Relaxed structures from a DFT study of the hcp Ru(0001) / C40 VSi2(0001) junction

They can include metastable forms and reference structures, such as a clean host or a free molecule. Learned potentials proposed many of the starting structures, and made any amorphous part.

The stack (15 Ru, 10 Si and 5 V atoms), relaxed in r2SCAN under constraints:
30
Lattice="4.6068 0 0 -2.3034 3.9896 0 0 0 33" pbc="T T F"
Ru 3.071 0 6.5
Ru 0.768 1.33 6.5
Ru -1.536 2.66 6.5
Ru 0 0 8.65
Ru 2.303 1.33 8.65
Ru 0 2.66 8.65
Ru 3.073 0.003 10.796
Ru 0.772 1.334 10.795
Ru -1.533 2.665 10.796
Ru -0.002 0.008 12.944
Ru 2.309 1.332 12.937
Ru 0.002 2.662 12.938
Ru 3.111 0.001 15.104
Ru 0.765 1.308 15.091
Ru -1.537 2.679 15.072
Si 2.381 1.271 17.079
Si 0.045 2.566 17.076
V -2.219 3.9 17.265
V -1.04 1.86 19.234
Si 1.308 0.526 19.268
Si 1.21 3.199 19.268
Si 3.543 0.524 21.357
V 1.26 1.867 21.357
Si -1.027 3.207 21.358
Si 2.41 1.167 23.456
Si 0.107 2.567 23.456
V -2.196 3.862 23.456
Si 1.289 0.52 25.553
V -1.045 1.867 25.553
Si 1.228 3.215 25.553

The stack (15 Ru, 10 Si and 5 V atoms), relaxed in r2SCAN under constraints:
30
Lattice="4.6068 0 0 -2.3034 3.9896 0 0 0 33" pbc="T T F"
Ru 3.071 0 6.5
Ru 0.768 1.33 6.5
Ru -1.536 2.66 6.5
Ru 0 0 8.65
Ru 2.303 1.33 8.65
Ru 0 2.66 8.65
Ru 3.073 0.003 10.781
Ru 0.773 1.336 10.812
Ru -1.532 2.663 10.78
Ru 0.006 0.01 12.937
Ru 2.312 1.339 12.936
Ru 0.009 2.667 12.925
Ru 3.062 2.643 15.029
Ru 0.775 3.961 15.03
Ru 0.771 1.31 15.325
Si 2.005 0.63 17.205
Si -0.423 2.067 17.201
V 1.939 3.335 17.258
Si 0.824 0.01 19.327
V 3.086 1.351 19.333
Si 0.745 2.69 19.33
Si 3.067 0.005 21.432
V 0.79 1.351 21.435
Si -1.489 2.698 21.431
Si 1.943 0.656 23.529
Si -0.36 2.056 23.529
V 1.943 3.351 23.529
Si 0.822 0.009 25.626
V 3.095 1.356 25.626
Si 0.761 2.703 25.626

The stack (15 Ru, 10 Si and 5 V atoms), relaxed in r2SCAN under constraints:
30
Lattice="4.6068 0 0 -2.3034 3.9896 0 0 0 33" pbc="T T F"
Ru 3.071 0 6.5
Ru 0.768 1.33 6.5
Ru -1.536 2.66 6.5
Ru 0 0 8.65
Ru 2.303 1.33 8.65
Ru 0 2.66 8.65
Ru 3.072 0 10.796
Ru 0.77 1.331 10.797
Ru -1.534 2.66 10.795
Ru 2.304 1.325 12.945
Ru 0.001 2.659 12.927
Ru -2.299 3.986 12.928
Ru 3.045 0.028 15.105
Ru 0.808 1.319 15.117
Ru -1.507 2.706 15.081
Si 3.789 1.247 17.105
Si 1.518 2.56 17.105
V -0.827 3.875 17.308
Si 0.245 0.515 19.279
V 2.602 1.835 19.256
Si 0.364 3.157 19.279
Si 2.57 0.505 21.358
V 0.3 1.841 21.361
Si 2.636 3.172 21.358
Si 1.451 1.138 23.442
Si -0.852 2.538 23.442
V 1.451 3.832 23.442
Si 0.33 0.49 25.539
V 2.603 1.838 25.539
Si 0.269 3.185 25.539

The stack (15 Ru, 10 Si and 5 V atoms, net moment 1.9 μB), relaxed in r2SCAN under constraints:
30
Lattice="4.6068 0 0 -2.3034 3.9896 0 0 0 33" pbc="T T F"
Ru 3.071 0 6.5
Ru 0.768 1.33 6.5
Ru -1.536 2.66 6.5
Ru 0 0 8.65
Ru 2.303 1.33 8.65
Ru 0 2.66 8.65
Ru 3.071 0.001 10.781
Ru 0.772 1.334 10.812
Ru -1.533 2.66 10.781
Ru 0.003 0.005 12.938
Ru 2.31 1.335 12.937
Ru 0.006 2.663 12.925
Ru 3.057 2.635 15.03
Ru 0.77 3.953 15.03
Ru 0.766 1.302 15.327
Si 1.997 0.617 17.207
Si -0.432 2.054 17.203
V 1.93 3.321 17.259
V 3.078 1.333 19.336
Si 0.737 2.671 19.33
Si -1.489 3.983 19.327
V 0.778 1.332 21.443
Si -1.5 2.681 21.433
Si 0.751 3.973 21.433
Si 1.929 0.631 23.537
Si -0.375 2.031 23.537
V 1.929 3.325 23.537
V 3.08 1.331 25.634
Si 0.747 2.678 25.634
Si -1.496 3.973 25.634

One of the parted halves (15 Ru atoms), relaxed in r2SCAN with the first 6 atoms held:
15
Lattice="4.6068 0 0 -2.3034 3.9896 0 0 0 33" pbc="T T F"
Ru 3.071 0 6.5
Ru 0.768 1.33 6.5
Ru -1.536 2.66 6.5
Ru 0 0 8.65
Ru 2.303 1.33 8.65
Ru 0 2.66 8.65
Ru 3.075 0 10.798
Ru 0.771 1.33 10.798
Ru -1.532 2.66 10.798
Ru 0.001 0 12.962
Ru 2.305 1.33 12.962
Ru 0.001 2.66 12.962
Ru 0.77 1.327 15.039
Ru -1.533 2.657 15.039
Ru 0.77 3.987 15.04

One of the parted halves (10 Si and 5 V atoms), relaxed in r2SCAN with the first 6 atoms held:
15
Lattice="4.6068 0 0 -2.3034 3.9896 0 0 0 33" pbc="T T F"
Si 1.929 0.631 23.537
Si -0.375 2.031 23.537
V 1.929 3.325 23.537
V 3.08 1.331 25.634
Si 0.747 2.678 25.634
Si -1.496 3.973 25.634
Si 1.966 0.708 17.19
Si -0.408 1.942 17.19
V 1.932 3.318 17.327
Si 0.736 2.678 19.326
Si -1.489 3.974 19.326
V 3.078 1.333 19.37
V 0.778 1.332 21.44
Si -1.502 2.684 21.442
Si 0.754 3.968 21.443

One of the parted halves (10 Si and 5 V atoms, net moment 3.7 μB), relaxed in r2SCAN with the first 6 atoms held:
15
Lattice="4.6068 0 0 -2.3034 3.9896 0 0 0 33" pbc="T T F"
Si 1.929 0.631 23.537
Si -0.375 2.031 23.537
V 1.929 3.325 23.537
V 3.08 1.331 25.634
Si 0.747 2.678 25.634
Si -1.496 3.973 25.634
Si 1.962 0.701 17.2
Si -0.396 1.967 17.2
V 1.936 3.329 17.28
Si 0.747 2.677 19.331
Si -1.486 3.981 19.331
V 3.086 1.334 19.356
V 0.779 1.333 21.44
Si -1.498 2.684 21.438
Si 0.752 3.972 21.439
